Relaxed structures: P-6m2 WC(10-10) on Cc Cu2SiS3(010)

9 cells of WC(10-10) on 2 of Cu2SiS3(010), with [1-216] along [100]; the film is strained by +3.0% and −2.0% in the plane and −0.3% along its normal. The learned potential PET-MAD placed the film on the substrate, for up to three pairs of terminations. DFT then relaxed up to 6 Å on each side of the interface, with the rest of the substrate held and the rest of the film rigid, and the same atoms of each slab alone.

The interface (45 C, 32 Cu, 48 S, 16 Si and 45 W atoms), relaxed in r2SCAN+rVV10:
186
Lattice="-1.9758 5.9656 0 -10.557 -5.9656 0 0 0 46.08" pbc="T T F"
S -10.429 -3.639 6.517
S -6.138 2.326 6.517
S -8.464 -0.773 6.649
S -2.197 -0.773 6.649
Si -8.803 -2.683 7.364
Cu -6.661 0.334 7.395
Cu -0.395 0.334 7.395
Si -4.512 3.282 7.364
S -7.364 -3.644 8.534
Cu -11.344 -2.998 8.499
S -3.074 2.322 8.534
Cu -7.054 2.967 8.499
Cu -9.337 -0.008 8.625
Cu -3.071 -0.008 8.625
S -11.531 -0.695 8.801
S -5.265 -0.695 8.801
Cu -8.393 -2.972 10.44
Cu -4.102 2.993 10.44
Si -10.46 -5.835 10.49
S -10.549 -3.738 10.527
Si -6.169 0.13 10.49
S -6.259 2.228 10.527
S -8.264 -0.656 10.597
S -1.998 -0.656 10.597
S -11.401 -0.666 12.285
S -5.134 -0.666 12.285
S -7.426 -3.732 12.378
Cu -11.544 -2.976 12.415
Cu -5.277 -2.976 12.415
Si -9.314 0.141 12.383
Si -3.048 0.141 12.383
S -3.135 2.234 12.378
S -8.426 -0.691 14.089
S -2.16 -0.691 14.089
Cu -6.279 0.014 14.156
Cu -0.013 0.014 14.156
S -10.571 -3.674 14.337
Cu -8.425 -2.968 14.27
S -6.281 2.292 14.337
Cu -4.134 2.997 14.27
Si -11.46 -2.842 16.042
Si -5.193 -2.842 16.042
S -11.547 -0.749 16.047
S -5.28 -0.749 16.047
Cu -9.399 0.007 16.011
Cu -3.132 0.007 16.011
S -7.28 -3.649 16.141
S -2.989 2.317 16.141
S -10.413 -3.649 17.819
S -6.122 2.317 17.819
Cu -10.556 -5.959 17.948
Si -8.326 -2.842 17.917
S -8.414 -0.749 17.912
S -2.147 -0.749 17.912
Cu -6.265 0.007 17.948
Si -4.036 3.124 17.917
S -7.438 -3.674 19.622
S -3.147 2.292 19.622
Cu -5.291 -2.968 19.689
Cu -1.001 2.997 19.689
Cu -9.412 0.014 19.803
Cu -3.146 0.014 19.803
S -11.559 -0.691 19.87
S -5.293 -0.691 19.87
Cu -8.411 -2.976 21.544
Cu -4.12 2.99 21.544
Si -10.472 -5.825 21.576
S -10.559 -3.732 21.581
Si -6.181 0.141 21.576
S -6.268 2.234 21.581
S -8.268 -0.666 21.674
S -2.001 -0.666 21.674
S -11.378 -0.692 23.343
S -5.12 -0.668 23.347
S -7.353 -3.71 23.355
Si -9.32 0.172 23.434
Si -3.028 0.151 23.477
S -3.141 2.243 23.465
Cu -7.182 3.005 23.517
Cu -0.986 2.981 23.514
Cu -8.575 -2.908 25.034
Cu -6.343 0.048 25.147
S -8.462 -0.669 25.16
S -2.116 -0.698 25.184
S -10.553 -3.886 25.349
Cu -12.439 -0.181 25.327
S -6.25 2.264 25.419
Cu -4.156 2.998 25.384
S -7.45 -3.489 26.867
S -5.221 -0.772 26.893
Si -5.423 -2.876 26.998
S -11.246 -0.958 27.064
S -2.927 2.432 27.127
Cu -2.975 0.007 27.185
Cu -9.063 0.206 27.247
Si -10.863 -3.151 27.29
C -9.723 -3.059 28.746
C -11.71 -1.024 28.83
C -7.377 2.905 28.823
C -3.261 2.92 28.826
C -7.598 -0.974 28.909
C -3.291 -1.013 28.916
C -9.58 0.918 29.02
C -5.399 1.021 29.022
C -1.182 0.971 28.977
W -7.565 -3.013 29.511
W -5.441 -1.004 29.53
W -9.719 -4.996 29.632
W -9.615 -1.052 29.631
W -7.479 0.944 29.645
W -5.352 2.933 29.623
W -3.267 4.959 29.593
W -3.324 0.948 29.655
W -1.22 2.923 29.671
C -10.7 -4.01 31.303
C -8.583 -2.024 31.255
C -4.433 -2.004 31.265
C -10.647 -0.034 31.298
C -6.461 -0.032 31.282
C -2.285 -0.028 31.309
C -8.524 1.971 31.264
C -4.342 1.97 31.31
C -2.223 3.959 31.294
W -8.62 -4.002 32.116
W -10.679 -2.018 32.133
W -6.502 -2.016 32.103
W -8.552 -0.032 32.125
W -4.378 -0.027 32.125
W -0.201 -0.029 32.134
W -6.423 1.968 32.125
W -2.252 1.963 32.142
W -4.3 3.957 32.131
C -9.653 -3.01 33.798
C -5.476 -3.01 33.798
C -11.704 -1.022 33.798
C -7.527 -1.022 33.798
C -3.349 -1.022 33.798
C -9.578 0.967 33.798
C -5.4 0.967 33.798
C -1.223 0.967 33.798
C -3.274 2.955 33.798
W -9.694 -4.998 34.636
W -7.568 -3.01 34.636
W -9.619 -1.021 34.636
W -5.441 -1.021 34.636
W -7.492 0.968 34.636
W -3.315 0.967 34.636
W -5.366 2.956 34.636
W -1.188 2.956 34.636
W -3.239 4.945 34.636
C -10.72 -4.004 36.301
C -8.594 -2.016 36.301
C -4.416 -2.016 36.301
C -10.645 -0.027 36.301
C -6.467 -0.027 36.301
C -2.29 -0.027 36.301
C -8.518 1.961 36.301
C -4.341 1.961 36.301
C -2.214 3.95 36.301
W -8.631 -4.004 37.156
W -10.683 -2.015 37.156
W -6.505 -2.015 37.156
W -8.556 -0.027 37.156
W -4.378 -0.027 37.156
W -0.201 -0.027 37.156
W -6.43 1.962 37.156
W -2.252 1.962 37.156
W -4.303 3.95 37.156
C -9.659 -3.012 38.857
C -5.481 -3.012 38.857
C -11.71 -1.024 38.857
C -7.532 -1.024 38.857
C -3.355 -1.024 38.857
C -9.584 0.965 38.857
C -5.406 0.965 38.857
C -1.228 0.965 38.857
C -3.279 2.954 38.857
W -9.696 -5 39.575
W -7.569 -3.012 39.575
W -9.621 -1.023 39.575
W -5.443 -1.023 39.575
W -7.494 0.965 39.575
W -3.316 0.965 39.575
W -5.368 2.954 39.575
W -1.19 2.954 39.575
W -3.241 4.942 39.575

The strained slab of P-6m2 WC(10-10) alone (45 C and 45 W atoms), relaxed in r2SCAN+rVV10:
90
Lattice="-1.9758 5.9656 0 -10.557 -5.9656 0 0 0 24" pbc="T T F"
C -9.632 -3.033 6.695
C -5.454 -3.033 6.695
C -11.683 -1.044 6.695
C -7.505 -1.044 6.695
C -3.328 -1.044 6.695
C -9.557 0.944 6.695
C -5.379 0.944 6.695
C -1.201 0.944 6.695
C -3.252 2.933 6.695
W -9.67 -5.021 7.297
W -7.543 -3.033 7.297
W -9.594 -1.044 7.297
W -5.417 -1.044 7.297
W -7.468 0.944 7.297
W -3.29 0.944 7.297
W -5.341 2.933 7.297
W -1.164 2.933 7.297
W -3.215 4.921 7.297
C -10.695 -4.027 9.008
C -8.569 -2.039 9.008
C -4.391 -2.039 9.008
C -10.62 -0.05 9.008
C -6.442 -0.05 9.008
C -2.265 -0.05 9.008
C -8.493 1.938 9.008
C -4.316 1.938 9.008
C -2.189 3.927 9.008
W -8.606 -4.027 9.836
W -10.658 -2.039 9.836
W -6.48 -2.039 9.836
W -8.531 -0.05 9.836
W -4.354 -0.05 9.836
W -0.176 -0.05 9.836
W -6.405 1.938 9.836
W -2.227 1.938 9.836
W -4.278 3.927 9.836
C -9.631 -3.033 11.512
C -5.453 -3.033 11.512
C -11.682 -1.045 11.512
C -7.504 -1.045 11.512
C -3.327 -1.045 11.512
C -9.555 0.944 11.512
C -5.378 0.944 11.512
C -1.2 0.944 11.512
C -3.251 2.932 11.512
W -9.671 -5.021 12.349
W -7.545 -3.033 12.349
W -9.596 -1.044 12.349
W -5.419 -1.044 12.349
W -7.47 0.945 12.349
W -3.292 0.944 12.349
W -5.343 2.933 12.349
W -1.166 2.933 12.349
W -3.217 4.922 12.349
C -10.698 -4.027 14.014
C -8.571 -2.039 14.014
C -4.394 -2.039 14.014
C -10.622 -0.05 14.014
C -6.445 -0.05 14.014
C -2.267 -0.05 14.014
C -8.496 1.938 14.014
C -4.318 1.938 14.014
C -2.192 3.927 14.014
W -8.609 -4.027 14.87
W -10.66 -2.038 14.87
W -6.482 -2.038 14.87
W -8.534 -0.05 14.87
W -4.356 -0.05 14.87
W -0.178 -0.05 14.87
W -6.407 1.939 14.87
W -2.229 1.939 14.87
W -4.281 3.927 14.87
C -9.636 -3.035 16.571
C -5.459 -3.035 16.571
C -11.688 -1.047 16.571
C -7.51 -1.047 16.571
C -3.332 -1.047 16.571
C -9.561 0.942 16.571
C -5.383 0.942 16.571
C -1.206 0.942 16.571
C -3.257 2.93 16.571
W -9.673 -5.023 17.289
W -7.547 -3.035 17.289
W -9.598 -1.046 17.289
W -5.42 -1.046 17.289
W -7.472 0.942 17.289
W -3.294 0.942 17.289
W -5.345 2.931 17.289
W -1.167 2.931 17.289
W -3.219 4.919 17.289
